Relaxed crystal structures

Sc3Hf2Si4 (P41212), relaxed in r2SCAN:
{"group": "P4_12_12", "cell": {"a": 7.162, "c": 12.948}, "sites": [["Sc", "4a", 0.1776, 0.1776, 0], ["Sc", "8b", 0.0052, 0.6506, 0.7151], ["Hf", "8b", -0.0012, 0.8578, 0.1232], ["Si", "8b", 0.0529, 0.2988, 0.8129], ["Si", "8b", 0.1476, 0.7926, 0.927]]}

Sc5Hf5Si6 (Amm2), relaxed in r2SCAN:
{"group": "Amm2", "cell": {"a": 5.662, "b": 13.656, "c": 7.871}, "sites": [["Sc", "2a", 0, 0, 0], ["Sc", "4d", 0, 0.1225, 0.3688], ["Sc", "4e", 0.5, 0.1223, 0.1245], ["Hf", "2b", 0.5, 0, 0.4939], ["Hf", "8f", 0.2505, 0.1661, 0.7448], ["Si", "2a", 0, 0, 0.6398], ["Si", "2b", 0.5, 0, 0.8501], ["Si", "4d", 0, 0.1979, 0.0481], ["Si", "4e", 0.5, 0.1966, 0.443]]}

Sc5Hf5Ge6 (Amm2), relaxed in r2SCAN:
{"group": "Amm2", "cell": {"a": 5.641, "b": 13.709, "c": 7.94}, "sites": [["Sc", "2a", 0, 0, 0], ["Sc", "8f", 0.2508, 0.1669, 0.2533], ["Hf", "2b", 0.5, 0, 0.5073], ["Hf", "4d", 0, 0.1235, 0.6279], ["Hf", "4e", 0.5, 0.1234, 0.8746], ["Ge", "2a", 0, 0, 0.363], ["Ge", "2b", 0.5, 0, 0.1408], ["Ge", "4d", 0, 0.1943, 0.9476], ["Ge", "4e", 0.5, 0.1949, 0.5575]]}

Sc5Hf5Si6 (Amm2), relaxed in r2SCAN:
{"group": "Amm2", "cell": {"a": 5.576, "b": 13.589, "c": 7.864}, "sites": [["Sc", "2a", 0, 0, 0], ["Sc", "8f", 0.2508, 0.1667, 0.2528], ["Hf", "2b", 0.5, 0, 0.5054], ["Hf", "4d", 0, 0.1243, 0.6274], ["Hf", "4e", 0.5, 0.1242, 0.8752], ["Si", "2a", 0, 0, 0.3644], ["Si", "2b", 0.5, 0, 0.1402], ["Si", "4d", 0, 0.1949, 0.947], ["Si", "4e", 0.5, 0.1944, 0.5577]]}

Sc3Hf2N4 (C2/m), relaxed in r2SCAN:
{"group": "C2/m", "cell": {"a": 10.629, "b": 3.216, "c": 7.821, "beta": 120.38}, "sites": [["Sc", "2a", 0, 0, 0], ["Sc", "4i", 0.2045, 0, 0.8069], ["Hf", "4i", 0.3953, 0, 0.6099], ["N", "4i", 0.1993, 0, 0.3011], ["N", "4i", 0.4023, 0, 0.1045]]}

Sc4HfN5 (Immm), relaxed in r2SCAN:
{"group": "Immm", "cell": {"a": 3.184, "b": 4.491, "c": 15.931}, "sites": [["Sc", "4i", 0, 0, 0.2014], ["Sc", "4i", 0, 0, 0.3979], ["Hf", "2a", 0, 0, 0], ["N", "2d", 0.5, 0, 0.5], ["N", "4j", 0.5, 0, 0.0974], ["N", "4j", 0.5, 0, 0.2998]]}

Sc5Hf3N8 (R-3m), relaxed in r2SCAN:
{"group": "R-3m", "cell": {"a": 6.371, "c": 15.608}, "sites": [["Sc", "3a", 0, 0, 0], ["Sc", "3b", 0, 0, 0.5], ["Sc", "9d", 0.5, 0, 0.5], ["Hf", "9e", 0.5, 0, 0], ["N", "6c", 0, 0, 0.2516], ["N", "18h", 0.1652, 0.8348, 0.5848]]}
